Relaxed surfaces of NaGaIn2 (P4/mmm)

Miller indices refer to the conventional cell with roughly a = 4.5 Å, c = 4.5 Å. A slab's termination, or an adsorbate's site, needn't be the most stable one. Unless it was free, the lattice is the bulk crystal's, which may come from another functional.

A (212) slab (7 Ga, 14 In and 7 Na atoms), relaxed in PBEsol with the first 12 atoms held:
28
Lattice="6.3503 0 0 -3.1872 9.5415 0 0 0 24.5511" pbc="T T F"
Na -0.024 2.113 10.404
In 3.151 2.113 10.404
In 1.557 4.763 11.153
Ga 4.733 4.763 11.153
In -0.036 7.412 11.901
Na 3.139 7.412 11.901
In 1.557 0.52 12.65
Ga 4.733 0.52 12.65
In -0.036 3.17 13.398
Na 3.139 3.17 13.398
In -1.63 5.819 14.147
Ga 1.545 5.819 14.147
Na 3.266 0.996 7.097
In 0.168 1.091 7.58
In 4.755 3.683 8.204
Ga 1.682 3.651 8.329
Na 0.047 6.427 8.433
In 3.238 6.321 8.952
In 1.545 9.004 9.614
Ga -1.554 8.997 9.658
Na -0.163 8.546 15.081
In 3.042 8.465 15.126
In 4.711 1.576 15.548
Ga 1.422 1.65 15.465
In 2.935 4.059 16.359
Ga -1.901 6.523 16.893
In 1.315 6.571 16.973
Na -0.225 3.812 17.264

A (111) slab (6 Ga, 12 In and 6 Na atoms), relaxed in PBEsol:
24
Lattice="6.3623 0 0 3.1812 5.4961 0 0 0 27.7906" pbc="T T F"
Na 6.362 3.581 6.661
In 1.58 0.831 7.446
In 4.782 0.831 7.446
Ga 3.181 3.5 7.443
In 4.788 4.264 9.794
In 7.937 4.264 9.794
Ga 6.362 1.693 9.85
Na 3.181 1.522 10.175
Na 6.362 0.017 12.391
In 4.809 2.799 12.603
In 7.916 2.799 12.603
Ga 6.362 5.482 12.814
Ga 3.181 3.614 14.977
In 1.554 0.801 15.187
In 4.809 0.801 15.187
Na 6.362 3.582 15.399
Na 3.181 2.078 17.616
Ga 6.362 1.906 17.94
In 4.755 4.831 17.996
In 7.969 4.831 17.996
Ga 3.181 0.099 20.348
In 4.782 2.768 20.345
In 7.942 2.768 20.345
Na 6.362 0.018 21.129

A (221) slab (8 Ga, 16 In and 8 Na atoms), relaxed in PBEsol with the first 10 atoms held:
32
Lattice="6.3623 0 0 3.1812 9.5114 0 0 0 26.8119" pbc="T T F"
In 1.591 4.74 11.907
In 4.772 4.74 11.907
Ga 3.181 2.096 12.656
Na 6.362 2.096 12.656
In 4.772 8.963 13.406
In 7.953 8.963 13.406
Ga 3.181 6.32 14.155
Na 6.362 6.32 14.155
In 1.591 3.676 14.905
In 4.772 3.676 14.905
Na 6.362 8.755 7.753
In 6.363 1.452 8.143
Ga 3.181 8.213 8.34
In 4.832 6.019 8.908
In 7.892 6.02 8.908
Na 3.18 3.119 9.263
Ga 6.363 3.713 9.697
In 1.688 0.409 10.486
In 4.675 0.409 10.485
Ga 6.363 7.339 11.186
Na 3.182 7.34 11.289
Na 3.182 1.075 15.523
Ga 6.363 1.076 15.625
In 4.675 8.007 16.326
In 8.051 8.007 16.326
Ga 6.363 4.702 17.114
Na 3.18 5.297 17.549
In 1.53 2.396 17.903
In 4.832 2.397 17.903
Ga 3.181 0.202 18.472
In 6.363 6.963 18.669
Na 3.181 9.172 19.059

A (001) slab (3 Ga, 6 In and 3 Na atoms), relaxed in PBEsol with the first 4 atoms held:
12
Lattice="4.4988 0 0 0 4.4988 0 0 0 26.0246" pbc="T T F"
Na 0 0 11.892
Ga 2.249 2.249 11.892
In 2.249 0 14.133
In 0 2.249 14.133
Na 0 0 7.089
Ga 2.249 2.249 7.774
In 2.249 0 9.639
In 0 2.249 9.639
Ga 2.249 2.249 16.245
Na 0 0 16.36
In 2.249 0 18.609
In 0 2.249 18.609

A (112) slab (14 Ga, 28 In and 14 Na atoms), relaxed in PBEsol with the first 20 atoms held:
56
Lattice="6.3623 0 0 0 15.5648 0 0 0 27.644" pbc="T T F"
Na 0 5.162 11.99
Ga 3.181 5.162 11.99
Na 0 12.945 11.99
Ga 3.181 12.945 11.99
In 1.591 7.753 12.906
In 4.772 7.753 12.906
In 1.591 15.535 12.906
In 4.772 15.535 12.906
Ga 0 2.561 13.822
Na 3.181 2.561 13.822
Ga 0 10.344 13.822
Na 3.181 10.344 13.822
In 1.591 5.152 14.738
In 4.772 5.152 14.738
In 1.591 12.935 14.738
In 4.772 12.935 14.738
Na 0 7.743 15.654
Ga 3.181 7.743 15.654
Na 0 15.526 15.654
Ga 3.181 15.526 15.654
Na 0 3.28 7.369
In 1.538 0.494 7.792
In 4.825 0.494 7.792
Na 0 10.304 8.188
Ga 3.181 2.893 8.469
Ga 3.181 11.009 8.76
In 1.507 13.232 9.096
In 4.856 13.232 9.096
In 1.604 5.295 9.29
In 4.758 5.295 9.29
Na 3.181 8.006 9.619
Ga 0 7.781 10.303
Na 3.181 15.549 10.331
Ga 0 0.057 10.391
In 1.553 2.614 10.943
In 4.809 2.614 10.943
In 1.554 10.366 11.103
In 4.808 10.366 11.103
In 1.554 10.322 16.542
In 4.808 10.322 16.542
In 1.553 2.509 16.701
In 4.809 2.509 16.701
Ga 0 5.066 17.253
Na 3.181 5.139 17.313
Ga 0 12.907 17.341
Na 3.181 12.682 18.025
In 1.604 15.393 18.354
In 4.758 15.393 18.354
In 1.507 7.455 18.548
In 4.856 7.455 18.548
Ga 3.181 9.678 18.884
Ga 3.181 2.23 19.175
Na 0 10.384 19.456
In 1.538 4.629 19.852
In 4.825 4.629 19.852
Na 0 1.843 20.275

A (102) slab (14 Ga, 28 In and 14 Na atoms), relaxed in PBEsol with the first 20 atoms held:
56
Lattice="8.9977 0 0 0 10.0521 0 0 0 28.8609" pbc="T T F"
In 0 0.984 12.425
In 4.499 0.984 12.425
Ga 2.249 6.01 12.425
Ga 6.748 6.01 12.425
Na 0 3.997 13.428
Na 4.499 3.997 13.428
In 2.249 9.023 13.428
In 6.748 9.023 13.428
Ga 2.249 1.983 14.43
Ga 6.748 1.983 14.43
In 0 7.009 14.43
In 4.499 7.009 14.43
In 2.249 4.996 15.433
In 6.748 4.996 15.433
Na 0 10.022 15.433
Na 4.499 10.022 15.433
In 0 2.982 16.436
In 4.499 2.982 16.436
Ga 2.249 8.008 16.436
Ga 6.748 8.008 16.436
Na 8.864 6.017 7.389
In 2.33 1.484 7.859
In 0.562 9.213 8.262
Ga 2.226 4.181 8.436
In 4.245 9.488 8.599
Na 5.157 2.6 8.669
In 6.813 8.183 8.651
Na 8.593 2.143 9.082
In 2.435 7.054 9.086
Ga 6.755 5.561 9.74
In 0.353 4.96 10.501
In 4.159 4.997 10.455
Ga 6.692 0.192 10.645
Ga 2.2 9.965 10.658
In 2.302 2.724 11.117
Na 8.889 7.971 11.236
Na 4.621 7.948 11.322
In 6.731 2.984 11.498
In 2.232 0.982 17.363
Na 0.122 6.07 17.539
Na 4.391 6.047 17.625
In 6.801 1.242 17.744
Ga 2.193 3.774 18.216
Ga 6.699 4.054 18.203
In 8.658 9.022 18.406
In 4.852 9.059 18.36
Ga 2.256 8.457 19.121
Na 4.094 1.823 19.779
In 6.934 6.964 19.775
Na 0.658 1.366 20.192
In 2.315 5.835 20.21
In 8.744 4.53 20.262
Ga 6.724 9.837 20.425
In 5.061 4.805 20.599
In 6.829 2.483 21.002
Na 4.365 8.001 21.472
